Relaxed structures: P42/mnm MgF2(110) on P212121 BaSiO3(001)

4 cells of MgF2(110) on 3 of BaSiO3(001), with [1-11] along [110]; the film is strained by +2.0% and −4.6% in the plane and +0.5% along its normal. The learned potential PET-MAD placed the film on the substrate, for up to three pairs of terminations. DFT then relaxed up to 6 Å on each side of the interface, with the rest of the substrate held and the rest of the film rigid, and the same atoms of each slab alone.

The interface (18 Ba, 96 F, 48 Mg, 54 O and 18 Si atoms), relaxed in r2SCAN+rVV10:
234
Lattice="4.5694 5.5765 0 -9.1388 5.5765 0 0 0 50.4" pbc="T T F"
O -1.097 2.272 6.625
O -5.666 7.848 6.625
O -1.096 7.848 6.625
Ba -3.311 3.793 6.915
Ba 1.258 3.793 6.915
Ba -3.311 9.37 6.915
O -5.672 5.154 7.412
O -1.102 5.154 7.412
O 3.467 5.154 7.412
Si -0.798 1.128 7.682
Si -5.368 6.704 7.682
Si -0.798 6.704 7.682
O 0.84 1.173 8.062
O -3.729 6.749 8.062
O 0.84 6.75 8.062
O -1.443 1.515 9.191
O -6.013 7.092 9.191
O -1.443 7.092 9.191
Si -7.636 7.233 9.51
Si -3.067 7.233 9.51
Si 1.502 7.233 9.51
O -3.364 3.227 9.699
O 1.205 3.227 9.699
O -3.364 8.803 9.699
Ba -5.594 4.535 10.365
Ba -1.025 4.535 10.365
Ba 3.545 4.535 10.365
O -7.98 6.241 10.715
O -3.41 6.241 10.715
O 1.159 6.241 10.715
O -1.158 3.43 12.749
O -5.727 9.006 12.749
O -1.158 9.006 12.749
Ba 1.054 1.756 13.072
Ba -3.515 7.333 13.072
Ba 1.054 7.333 13.072
O -5.74 6.024 13.66
O -1.171 6.024 13.66
O 3.398 6.024 13.66
Si -6.04 4.471 13.923
Si -1.471 4.471 13.923
Si 3.098 4.471 13.923
O -3.093 4.358 14.292
O 1.476 4.358 14.292
O -3.093 9.934 14.292
O -5.378 4.007 15.381
O -0.809 4.007 15.381
O -5.378 9.584 15.381
Si -3.756 3.893 15.75
Si 0.814 3.893 15.75
Si -3.756 9.47 15.75
O -3.456 2.341 16.013
O 1.114 2.341 16.013
O -3.456 7.917 16.013
Ba -1.231 1.032 16.601
Ba -5.8 6.609 16.601
Ba -1.231 6.609 16.601
O -8.012 4.935 16.924
O -3.443 4.935 16.924
O 1.127 4.935 16.924
O -0.91 2.324 18.945
O -1.694 7.467 18.882
Ba 1.242 3.855 19.314
Ba -3.241 4.052 19.32
O 3.419 5.266 19.355
Ba -3.407 9.428 19.386
O -5.582 7.715 19.536
Si -0.806 1.114 19.987
O -5.677 5.051 20.095
Si -0.996 6.775 20.134
O 0.623 7.152 20.149
O -1.097 5.174 20.215
Si -5.445 6.553 20.625
O 0.691 0.943 20.704
O -1.646 1.41 21.366
O -3.934 6.456 21.358
O -1.585 7.482 21.507
Si 1.34 7.319 21.67
O 1.095 3.23 21.993
O -3.287 3.317 21.976
O -6.331 6.793 22.035
Si 1.209 1.637 22.144
Si -3.019 7.395 22.368
O -3.534 8.912 22.442
O 0.815 6.204 22.642
Ba -5.49 4.226 22.843
Ba -1.029 4.531 22.798
Ba 3.266 4.551 22.773
O 0.494 1.04 23.462
O -2.615 6.681 23.746
F -3.975 2.826 24.796
F 1.945 5.43 24.845
F -6.167 8.335 24.831
F -4.978 5.529 24.941
Mg 0.199 1.312 25.39
F -1.554 2.222 25.739
Mg -2.289 6.84 25.686
F 0.637 3.245 25.835
F -0.516 5.905 25.77
F -1.683 8.833 25.814
F -4.967 10.548 25.831
Mg 1.22 6.897 25.853
F -7.325 5.993 26.014
Mg 2.394 4.104 26.14
F -2.71 4.899 26.084
Mg -5.619 6.931 26.081
Mg -4.476 4.093 26.17
F -3.905 7.835 26.15
Mg -1.026 4.047 26.319
Mg -3.323 9.7 26.264
F -3.87 2.639 27.361
F -5.095 5.481 27.437
F 1.742 5.514 27.366
F -6.206 8.305 27.421
F -2.136 6.895 28.004
F 0.101 1.339 28.056
F -3.294 9.702 28.136
F -1 4.102 28.162
F -3.313 4.609 29.343
F 3.54 4.619 29.345
F -2.168 1.828 29.384
Mg -3.884 2.698 29.366
Mg -0.439 2.68 29.401
F -5.597 3.586 29.37
F 1.253 3.608 29.395
Mg -8.471 5.54 29.37
Mg -5.038 5.498 29.396
Mg -1.615 5.527 29.387
Mg 1.822 5.511 29.361
F -6.748 6.396 29.412
F 0.102 6.387 29.404
F -4.45 7.4 29.365
Mg -6.173 8.29 29.395
Mg -2.732 8.263 29.37
F 0.107 1.317 30.683
F -1.035 4.106 30.683
F -2.177 6.894 30.683
F -3.32 9.682 30.683
F -3.887 2.714 31.361
F -5.029 5.502 31.361
F 1.825 5.502 31.361
F -6.171 8.29 31.361
F 0.686 3.221 32.649
F -7.31 6.01 32.649
F -0.456 6.01 32.649
F -1.599 8.798 32.649
Mg 0.11 1.32 32.651
F -1.608 2.206 32.654
Mg -4.459 4.107 32.651
Mg -1.032 4.108 32.651
Mg 2.395 4.107 32.651
F -2.75 4.994 32.654
Mg -5.601 6.896 32.651
Mg -2.175 6.896 32.651
Mg 1.253 6.896 32.651
F -3.892 7.782 32.654
Mg -3.317 9.684 32.651
F -5.035 10.57 32.654
F -3.891 2.711 33.942
F -5.033 5.5 33.942
F 1.821 5.5 33.942
F -6.176 8.288 33.942
F 0.112 1.32 34.62
F -1.031 4.108 34.62
F -2.173 6.896 34.62
F -3.315 9.685 34.62
F -2.17 1.827 35.908
Mg -3.888 2.714 35.91
Mg -0.461 2.713 35.91
F -5.606 3.6 35.914
F 1.248 3.6 35.914
F -3.312 4.615 35.908
F 3.542 4.615 35.908
Mg -8.457 5.502 35.91
Mg -5.031 5.502 35.91
Mg -1.603 5.502 35.91
Mg 1.824 5.502 35.91
F -6.748 6.388 35.914
F 0.106 6.388 35.914
F -4.455 7.404 35.908
Mg -6.173 8.29 35.91
Mg -2.745 8.29 35.91
F 0.107 1.317 37.201
F -1.035 4.106 37.201
F -2.177 6.894 37.201
F -3.32 9.682 37.201
F -3.887 2.714 37.879
F -5.029 5.502 37.879
F 1.825 5.502 37.879
F -6.171 8.29 37.879
Mg -4.46 4.107 39.133
Mg 2.394 4.107 39.133
Mg -5.603 6.895 39.133
Mg 1.252 6.895 39.133
Mg 0.109 1.319 39.227
F -1.613 2.202 39.19
F 0.688 3.224 39.184
Mg -1.033 4.107 39.227
F -2.755 4.99 39.19
F -7.308 6.012 39.184
F -0.454 6.012 39.184
Mg -2.176 6.895 39.227
F -3.897 7.778 39.19
F -1.596 8.8 39.184
Mg -3.318 9.684 39.227
F -5.04 10.567 39.19
F -3.892 2.711 40.438
F -5.035 5.499 40.438
F 1.82 5.499 40.438
F -6.177 8.287 40.438
F 0.112 1.322 41.203
F -1.03 4.11 41.203
F -2.173 6.898 41.203
F -3.315 9.687 41.203
Mg -3.89 2.712 42.34
Mg -5.032 5.5 42.34
Mg 1.822 5.5 42.34
Mg -6.174 8.289 42.34
F -2.216 1.809 42.565
Mg -0.463 2.716 42.626
F -5.561 3.616 42.572
F 1.293 3.616 42.572
F -3.358 4.597 42.565
F 3.496 4.597 42.565
Mg -8.459 5.504 42.626
Mg -1.605 5.504 42.626
F -6.703 6.404 42.572
F 0.151 6.404 42.572
F -4.5 7.385 42.565
Mg -2.747 8.292 42.626
F 0.104 1.32 43.781
F -1.038 4.108 43.781
F -2.181 6.896 43.781
F -3.323 9.684 43.781

The strained slab of P42/mnm MgF2(110) alone (96 F and 48 Mg atoms), relaxed in r2SCAN+rVV10:
144
Lattice="4.5694 5.5765 0 -9.1388 5.5765 0 0 0 32" pbc="T T F"
F -3.954 2.686 6.499
F -5.096 5.474 6.499
F 1.758 5.474 6.498
F -6.24 8.262 6.499
F -1.544 2.236 7.619
Mg -4.446 4.114 7.639
Mg 2.408 4.114 7.638
F -2.686 5.025 7.619
Mg -5.589 6.902 7.639
Mg 1.265 6.902 7.639
F -3.829 7.813 7.618
F -4.971 10.601 7.618
F 0.659 3.218 7.823
F -7.338 6.005 7.824
F -0.484 6.005 7.822
F -1.626 8.794 7.823
Mg 0.118 1.33 7.926
Mg -1.024 4.118 7.927
Mg -2.167 6.906 7.927
Mg -3.309 9.694 7.927
F -3.812 2.75 9.074
F -4.955 5.538 9.074
F 1.899 5.538 9.074
F -6.098 8.326 9.074
F 0.062 1.308 9.836
F -1.081 4.096 9.836
F -2.223 6.884 9.836
F -3.366 9.673 9.836
Mg -3.89 2.725 11.049
Mg -5.033 5.513 11.049
Mg 1.821 5.513 11.049
Mg -6.175 8.301 11.049
F -2.178 1.835 11.126
Mg -0.474 2.717 11.14
F -5.62 3.604 11.062
F 1.234 3.603 11.061
F -3.32 4.623 11.126
F 3.534 4.623 11.126
Mg -8.47 5.506 11.14
Mg -1.616 5.506 11.14
F -6.763 6.392 11.061
F 0.092 6.392 11.062
F -4.463 7.412 11.127
Mg -2.758 8.294 11.14
F 0.106 1.326 12.399
F -1.036 4.115 12.399
F -2.178 6.903 12.399
F -3.321 9.691 12.399
F -3.887 2.723 13.077
F -5.03 5.511 13.077
F 1.824 5.511 13.077
F -6.172 8.3 13.077
Mg 0.109 1.329 14.368
F -1.609 2.215 14.371
F 0.685 3.23 14.365
Mg -4.46 4.117 14.368
Mg -1.033 4.117 14.368
Mg 2.394 4.117 14.368
F -2.751 5.003 14.371
F -7.311 6.019 14.365
F -0.457 6.019 14.365
Mg -5.602 6.905 14.368
Mg -2.175 6.905 14.368
Mg 1.252 6.905 14.368
F -3.893 7.791 14.371
F -1.599 8.807 14.365
Mg -3.318 9.693 14.368
F -5.036 10.58 14.371
F -3.892 2.721 15.659
F -5.034 5.509 15.659
F 1.82 5.509 15.659
F -6.176 8.297 15.659
F 0.111 1.329 16.337
F -1.031 4.117 16.337
F -2.174 6.905 16.337
F -3.316 9.694 16.337
F -2.171 1.836 17.625
Mg -3.889 2.723 17.627
Mg -0.461 2.722 17.627
F -5.607 3.609 17.63
F 1.247 3.609 17.63
F -3.313 4.625 17.625
F 3.541 4.625 17.625
Mg -8.458 5.511 17.627
Mg -5.031 5.511 17.627
Mg -1.604 5.511 17.627
Mg 1.823 5.511 17.627
F -6.749 6.397 17.63
F 0.105 6.397 17.63
F -4.455 7.413 17.625
Mg -6.174 8.299 17.627
Mg -2.746 8.299 17.627
F 0.106 1.326 18.918
F -1.036 4.115 18.918
F -2.178 6.903 18.918
F -3.321 9.691 18.918
F -3.887 2.723 19.596
F -5.03 5.511 19.596
F 1.824 5.511 19.596
F -6.172 8.3 19.596
Mg -4.461 4.116 20.849
Mg 2.393 4.116 20.849
Mg -5.603 6.904 20.849
Mg 1.251 6.904 20.849
Mg 0.108 1.328 20.943
F -1.613 2.211 20.907
F 0.688 3.233 20.901
Mg -1.034 4.116 20.943
F -2.756 4.999 20.907
F -7.309 6.021 20.901
F -0.455 6.021 20.901
Mg -2.177 6.904 20.943
F -3.898 7.787 20.907
F -1.597 8.809 20.901
Mg -3.319 9.693 20.943
F -5.04 10.576 20.907
F -3.893 2.72 22.155
F -5.035 5.508 22.155
F 1.819 5.508 22.155
F -6.178 8.296 22.155
F 0.111 1.331 22.92
F -1.031 4.119 22.92
F -2.173 6.907 22.92
F -3.316 9.696 22.92
Mg -3.89 2.721 24.057
Mg -5.033 5.509 24.057
Mg 1.821 5.509 24.057
Mg -6.175 8.298 24.057
F -2.216 1.818 24.281
Mg -0.464 2.725 24.342
F -5.562 3.625 24.289
F 1.292 3.625 24.289
F -3.359 4.606 24.281
F 3.495 4.606 24.281
Mg -8.46 5.513 24.342
Mg -1.606 5.513 24.342
F -6.704 6.413 24.289
F 0.15 6.413 24.289
F -4.501 7.394 24.281
Mg -2.748 8.301 24.342
F 0.103 1.329 25.497
F -1.039 4.117 25.497
F -2.181 6.905 25.497
F -3.324 9.694 25.497
